Relaxed structures: Fm-3m SrF2(111) on P63/m Ba4Ta2O9(0001)

9 cells of SrF2(111) on 4 of Ba4Ta2O9(0001), with [01-1] along [1-210]; the film is strained by −0.9% and −0.9% in the plane and +0.9% along its normal. The learned potential PET-MAD placed the film on the substrate, for up to three pairs of terminations. DFT then relaxed up to 6 Å on each side of the interface, with the rest of the substrate held and the rest of the film rigid, and the same atoms of each slab alone.

The interface (48 Ba, 108 F, 108 O, 54 Sr and 24 Ta atoms), relaxed in r2SCAN+rVV10:
342
Lattice="6.0694 10.5126 0 -12.1389 0 0 0 0 60.48" pbc="T T F"
Ba -6.033 10.47 7.938
Ba 0.036 10.47 7.938
O -4.056 10.033 9.255
O 2.014 10.033 9.255
O -6.428 1.758 9.423
O -0.359 1.758 9.423
O -3.463 7.179 9.45
O 2.607 7.179 9.45
O -1.27 9.132 9.417
O 4.799 9.132 9.417
O -4.518 4.026 9.474
O 1.551 4.026 9.474
O -7.381 4.54 9.505
O -1.311 4.54 9.505
Ba -6.027 6.808 9.769
Ba 0.042 6.808 9.769
Ba -9.107 1.915 9.896
Ba -3.038 1.915 9.896
Ta -6.088 3.471 10.28
Ta -0.018 3.471 10.28
Ta -2.981 8.76 10.258
Ta 3.088 8.76 10.258
Ba -9.096 5.264 11.597
Ba -3.027 5.264 11.597
O -4.467 8.309 11.723
O 1.602 8.309 11.723
O -4.894 2.469 11.787
O 1.175 2.469 11.787
O -7.532 2.931 11.8
O -1.462 2.931 11.8
O -5.811 5 11.759
O 0.258 5 11.759
O -1.855 7.766 11.753
O 4.215 7.766 11.753
O -2.719 10.291 11.757
O 3.35 10.291 11.757
Ba -6.073 0.001 11.854
Ba -0.004 0.001 11.854
Ta -6.069 3.504 13.25
Ta 0 3.504 13.25
Ta -3.035 8.761 13.25
Ta 3.035 8.761 13.25
Ba -9.104 1.752 13.697
Ba -3.035 1.752 13.697
Ba -6.069 7.008 13.697
Ba 0 7.008 13.697
O -6.485 1.862 14.094
O -0.415 1.862 14.094
O -4.439 3.966 14.094
O 1.63 3.966 14.094
O -7.284 4.685 14.094
O -1.214 4.685 14.094
O -3.45 7.118 14.094
O 2.619 7.118 14.094
O -1.405 9.222 14.094
O 4.665 9.222 14.094
O -4.249 9.941 14.094
O 1.82 9.941 14.094
Ba -6.069 0 15.868
Ba 0 0 15.868
Ba -3.035 5.256 15.868
Ba 3.035 5.256 15.868
O -7.89 0.571 17.642
O -1.82 0.571 17.642
O -10.734 1.291 17.642
O -4.665 1.291 17.642
O -8.689 3.394 17.642
O -2.619 3.394 17.642
O -4.855 5.827 17.642
O 1.215 5.827 17.642
O -7.7 6.547 17.642
O -1.63 6.547 17.642
O -5.654 8.651 17.642
O 0.416 8.651 17.642
Ba -6.069 3.504 18.039
Ba 0 3.504 18.039
Ba -3.035 8.761 18.039
Ba 3.035 8.761 18.039
Ta -9.104 1.752 18.486
Ta -3.035 1.752 18.486
Ta -6.069 7.008 18.486
Ta 0 7.008 18.486
Ba -6.069 0 19.972
Ba 0 0 19.972
O -9.394 0.235 19.972
O -3.325 0.235 19.972
O -7.645 2.26 19.972
O -1.576 2.26 19.972
O -10.273 2.762 19.972
O -4.204 2.762 19.972
Ba -3.035 5.256 19.972
Ba 3.035 5.256 19.972
O -6.359 5.491 19.972
O -0.29 5.491 19.972
O -4.61 7.516 19.972
O 1.459 7.516 19.972
O -7.239 8.018 19.972
O -1.169 8.018 19.972
Ta -9.104 1.752 21.458
Ta -3.035 1.752 21.458
Ta -6.069 7.008 21.458
Ta 0 7.008 21.458
Ba -6.069 3.504 21.906
Ba 0 3.504 21.906
Ba -3.035 8.761 21.906
Ba 3.035 8.761 21.906
O -7.89 0.571 22.303
O -1.82 0.571 22.303
O -10.734 1.291 22.303
O -4.665 1.291 22.303
O -8.689 3.394 22.303
O -2.619 3.394 22.303
O -4.855 5.827 22.303
O 1.215 5.827 22.303
O -7.7 6.547 22.303
O -1.63 6.547 22.303
O -5.654 8.651 22.303
O 0.416 8.651 22.303
Ba -6.069 0 24.077
Ba 0 0 24.077
Ba -3.035 5.256 24.077
Ba 3.035 5.256 24.077
O -6.485 1.862 25.851
O -0.415 1.862 25.851
O -4.439 3.966 25.851
O 1.63 3.966 25.851
O -7.284 4.685 25.851
O -1.214 4.685 25.851
O -3.45 7.118 25.851
O 2.619 7.118 25.851
O -1.405 9.222 25.851
O 4.665 9.222 25.851
O -4.249 9.941 25.851
O 1.82 9.941 25.851
Ba -9.104 1.752 26.247
Ba -3.035 1.752 26.247
Ba -6.069 7.008 26.247
Ba 0 7.008 26.247
Ta -6.067 3.502 26.704
Ta 0 3.505 26.705
Ta -3.036 8.765 26.685
Ta 3.033 8.76 26.684
Ba -9.101 5.259 28.08
Ba -3.048 5.271 28.061
O -4.504 8.217 28.137
O 1.566 8.22 28.128
O -4.89 2.493 28.181
O 1.145 2.459 28.201
O -7.492 3.023 28.24
O -1.444 3.06 28.234
O -5.758 5.031 28.177
O 0.341 5.015 28.175
O 4.213 7.74 28.158
O -1.863 7.755 28.174
O -2.762 10.267 28.18
O 3.3 10.254 28.204
Ba -6.053 0.008 28.288
Ba -6.069 10.5 28.319
Ta -6.011 3.515 29.694
Ta 0.053 3.476 29.686
Ta 3.036 8.721 29.67
Ta -3.077 8.757 29.668
Ba 0.007 7.249 30.021
Ba -3.069 1.562 30.139
Ba -6.07 7.138 30.065
Ba -8.989 1.539 30.158
O 2.657 6.985 30.434
O -4.378 9.835 30.438
O 1.785 3.744 30.498
O -4.294 3.928 30.467
O -3.441 7.048 30.481
O 4.587 9.227 30.547
O 1.723 9.762 30.485
O -6.416 1.933 30.562
O -0.562 1.995 30.602
O -7.116 4.767 30.649
O -1.535 9.313 30.553
O -0.871 4.87 30.659
Ba -2.843 5.23 31.912
Ba -9.147 5.155 31.955
F -1.679 7.052 34.007
F 2.451 7.069 34.039
F -9.689 0.247 34.06
F -5.656 0.195 34.127
F -1.633 0.22 34.105
F -7.758 3.774 34.056
F -3.611 3.753 34.091
F 0.46 3.756 34.108
F -5.634 7.121 34.055
Sr -1.616 9.534 34.71
Sr 2.43 9.53 34.741
Sr -5.657 9.556 34.688
Sr -5.681 2.51 34.779
Sr -9.721 2.505 34.943
Sr -1.574 2.502 34.88
Sr 0.387 6.022 34.966
Sr -7.631 6.06 35.039
Sr -3.679 6.068 35.108
F 0.415 1.345 35.736
F -7.679 1.371 35.707
F -3.64 1.386 35.693
F 0.392 8.345 35.679
F -3.636 8.399 35.715
F 4.469 8.38 35.704
F -5.664 4.83 35.798
F -1.633 4.856 35.792
F 2.45 4.876 35.793
F -5.661 2.52 37.349
F -5.658 9.533 37.327
F -1.608 9.535 37.315
F 2.429 9.532 37.313
F -9.706 2.523 37.399
F -1.604 2.52 37.372
F -7.668 6.045 37.442
F 0.406 6.035 37.407
F -3.644 6.046 37.478
Sr -7.669 1.346 38.204
Sr 0.408 1.339 38.224
Sr -3.642 1.352 38.189
Sr -3.636 8.407 38.229
Sr 0.408 8.387 38.205
Sr 4.461 8.399 38.218
Sr -5.663 4.837 38.281
Sr -1.605 4.851 38.271
Sr 2.432 4.863 38.265
F -9.704 0.192 39.083
F -5.657 0.192 39.083
F -1.611 0.192 39.083
F -7.68 3.697 39.083
F -3.634 3.697 39.083
F 0.412 3.697 39.083
F -5.657 7.201 39.083
F -1.611 7.201 39.083
F 2.435 7.201 39.083
F -7.683 1.362 40.739
F -3.637 1.362 40.739
F 0.41 1.362 40.739
F -5.66 4.866 40.739
F -1.614 4.866 40.739
F 2.433 4.866 40.739
F -3.637 8.37 40.739
F 0.41 8.37 40.739
F 4.456 8.37 40.739
Sr -9.705 0.193 41.593
Sr -5.659 0.193 41.593
Sr -1.613 0.193 41.593
Sr -7.682 3.697 41.593
Sr -3.636 3.697 41.593
Sr 0.411 3.697 41.593
Sr -5.659 7.202 41.593
Sr -1.613 7.202 41.593
Sr 2.434 7.202 41.593
F -9.704 2.529 42.446
F -5.657 2.529 42.446
F -1.611 2.529 42.446
F -7.68 6.033 42.446
F -3.634 6.033 42.446
F 0.412 6.033 42.446
F -5.657 9.537 42.446
F -1.611 9.537 42.446
F 2.435 9.537 42.446
F -9.706 0.194 44.103
F -5.66 0.194 44.103
F -1.614 0.194 44.103
F -7.683 3.698 44.103
F -3.637 3.698 44.103
F 0.409 3.698 44.103
F -5.66 7.202 44.103
F -1.614 7.202 44.103
F 2.433 7.202 44.103
Sr -9.705 2.529 44.956
Sr -5.659 2.529 44.956
Sr -1.612 2.529 44.956
Sr -7.682 6.034 44.956
Sr -3.636 6.034 44.956
Sr 0.411 6.034 44.956
Sr -5.659 9.538 44.956
Sr -1.612 9.538 44.956
Sr 2.434 9.538 44.956
F -7.68 1.36 45.809
F -3.634 1.36 45.809
F 0.412 1.36 45.809
F -5.657 4.865 45.809
F -1.611 4.865 45.809
F 2.435 4.865 45.809
F -3.634 8.369 45.809
F 0.412 8.369 45.809
F 4.458 8.369 45.809
F -9.706 2.53 47.466
F -5.66 2.53 47.466
F -1.614 2.53 47.466
F -7.683 6.034 47.466
F -3.637 6.034 47.466
F 0.409 6.034 47.466
F -5.66 9.539 47.466
F -1.614 9.539 47.466
F 2.433 9.539 47.466
Sr -7.683 1.36 48.322
Sr -3.636 1.36 48.322
Sr 0.41 1.36 48.322
Sr -5.66 4.864 48.322
Sr -1.613 4.864 48.322
Sr 2.433 4.864 48.322
Sr -3.636 8.368 48.322
Sr 0.41 8.368 48.322
Sr 4.456 8.368 48.322
F -9.704 0.194 49.178
F -5.657 0.194 49.178
F -1.611 0.194 49.178
F -7.681 3.698 49.178
F -3.634 3.698 49.178
F 0.412 3.698 49.178
F -5.657 7.202 49.178
F -1.611 7.202 49.178
F 2.435 7.202 49.178
F -7.679 1.364 50.809
F -3.633 1.364 50.809
F 0.414 1.364 50.809
F -5.656 4.869 50.809
F -1.61 4.869 50.809
F 2.437 4.869 50.809
F -3.633 8.373 50.809
F 0.414 8.373 50.809
F 4.46 8.373 50.809
Sr -9.702 0.195 51.667
Sr -5.656 0.195 51.667
Sr -1.609 0.195 51.667
Sr -7.679 3.699 51.667
Sr -3.632 3.699 51.667
Sr 0.414 3.699 51.667
Sr -5.656 7.203 51.667
Sr -1.609 7.203 51.667
Sr 2.437 7.203 51.667
F -9.701 2.533 52.504
F -5.654 2.533 52.504
F -1.608 2.533 52.504
F -7.677 6.037 52.504
F -3.631 6.037 52.504
F 0.415 6.037 52.504
F -5.654 9.541 52.504
F -1.608 9.541 52.504
F 2.438 9.541 52.504

The strained slab of Fm-3m SrF2(111) alone (108 F and 54 Sr atoms), relaxed in r2SCAN+rVV10:
162
Lattice="6.0694 10.5126 0 -12.1389 0 0 0 0 32" pbc="T T F"
F -9.693 0.191 6.768
F -5.647 0.191 6.768
F -1.601 0.191 6.768
F -7.67 3.695 6.768
F -3.624 3.695 6.768
F 0.422 3.695 6.768
F -5.647 7.199 6.768
F -1.601 7.199 6.768
F 2.446 7.199 6.768
Sr -9.695 2.528 7.607
Sr -5.649 2.528 7.607
Sr -1.602 2.528 7.607
Sr -7.672 6.032 7.607
Sr -3.625 6.032 7.607
Sr 0.421 6.032 7.607
Sr -5.649 9.537 7.607
Sr -1.602 9.537 7.607
Sr 2.444 9.537 7.607
F -7.671 1.361 8.467
F -3.625 1.361 8.467
F 0.421 1.361 8.467
F -5.648 4.865 8.467
F -1.602 4.865 8.467
F 2.444 4.865 8.467
F -3.625 8.369 8.467
F 0.421 8.369 8.467
F 4.468 8.369 8.467
F -9.695 2.529 10.097
F -5.649 2.529 10.097
F -1.602 2.529 10.097
F -7.672 6.033 10.097
F -3.625 6.033 10.097
F 0.421 6.033 10.097
F -5.648 9.537 10.097
F -1.602 9.537 10.097
F 2.444 9.537 10.097
Sr -7.673 1.361 10.955
Sr -3.627 1.361 10.955
Sr 0.419 1.361 10.955
Sr -5.65 4.865 10.955
Sr -1.604 4.865 10.955
Sr 2.443 4.865 10.955
Sr -3.627 8.37 10.955
Sr 0.419 8.37 10.955
Sr 4.466 8.37 10.955
F -9.696 0.194 11.811
F -5.649 0.194 11.811
F -1.603 0.194 11.811
F -7.673 3.698 11.811
F -3.626 3.698 11.811
F 0.42 3.698 11.811
F -5.649 7.202 11.811
F -1.603 7.202 11.811
F 2.443 7.202 11.811
F -7.675 1.364 13.467
F -3.629 1.364 13.467
F 0.417 1.364 13.467
F -5.652 4.868 13.467
F -1.606 4.868 13.467
F 2.441 4.868 13.467
F -3.629 8.372 13.467
F 0.417 8.372 13.467
F 4.464 8.372 13.467
Sr -9.697 0.195 14.321
Sr -5.651 0.195 14.321
Sr -1.605 0.195 14.321
Sr -7.674 3.699 14.321
Sr -3.628 3.699 14.321
Sr 0.418 3.699 14.321
Sr -5.651 7.203 14.321
Sr -1.605 7.203 14.321
Sr 2.442 7.203 14.321
F -9.696 2.53 15.174
F -5.649 2.53 15.174
F -1.603 2.53 15.174
F -7.673 6.034 15.174
F -3.626 6.034 15.174
F 0.42 6.034 15.174
F -5.649 9.539 15.174
F -1.603 9.539 15.174
F 2.443 9.539 15.174
F -9.698 0.196 16.831
F -5.652 0.196 16.831
F -1.606 0.196 16.831
F -7.675 3.7 16.831
F -3.629 3.7 16.831
F 0.417 3.7 16.831
F -5.652 7.204 16.831
F -1.606 7.204 16.831
F 2.441 7.204 16.831
Sr -9.697 2.531 17.684
Sr -5.651 2.531 17.684
Sr -1.605 2.531 17.684
Sr -7.674 6.035 17.684
Sr -3.628 6.035 17.684
Sr 0.419 6.035 17.684
Sr -5.651 9.539 17.684
Sr -1.605 9.539 17.684
Sr 2.442 9.539 17.684
F -7.673 1.362 18.537
F -3.626 1.362 18.537
F 0.42 1.362 18.537
F -5.649 4.866 18.537
F -1.603 4.866 18.537
F 2.443 4.866 18.537
F -3.626 8.37 18.537
F 0.42 8.37 18.537
F 4.466 8.37 18.537
F -9.698 2.532 20.194
F -5.652 2.532 20.194
F -1.606 2.532 20.194
F -7.675 6.036 20.194
F -3.629 6.036 20.194
F 0.417 6.036 20.194
F -5.652 9.54 20.194
F -1.606 9.54 20.194
F 2.441 9.54 20.194
Sr -7.675 1.362 21.05
Sr -3.628 1.362 21.05
Sr 0.418 1.362 21.05
Sr -5.652 4.866 21.05
Sr -1.605 4.866 21.05
Sr 2.441 4.866 21.05
Sr -3.628 8.37 21.05
Sr 0.418 8.37 21.05
Sr 4.464 8.37 21.05
F -9.696 0.195 21.905
F -5.65 0.195 21.905
F -1.603 0.195 21.905
F -7.673 3.699 21.905
F -3.627 3.699 21.905
F 0.42 3.699 21.905
F -5.65 7.204 21.905
F -1.603 7.204 21.905
F 2.443 7.204 21.905
F -7.671 1.366 23.537
F -3.625 1.366 23.537
F 0.421 1.366 23.537
F -5.648 4.87 23.537
F -1.602 4.87 23.537
F 2.445 4.87 23.537
F -3.625 8.374 23.537
F 0.421 8.374 23.537
F 4.468 8.374 23.537
Sr -9.694 0.197 24.395
Sr -5.648 0.197 24.395
Sr -1.601 0.197 24.395
Sr -7.671 3.701 24.395
Sr -3.624 3.701 24.395
Sr 0.422 3.701 24.395
Sr -5.648 7.205 24.395
Sr -1.601 7.205 24.395
Sr 2.445 7.205 24.395
F -9.693 2.534 25.232
F -5.646 2.534 25.232
F -1.6 2.534 25.232
F -7.67 6.038 25.232
F -3.623 6.038 25.232
F 0.423 6.038 25.232
F -5.646 9.543 25.232
F -1.6 9.543 25.232
F 2.446 9.543 25.232
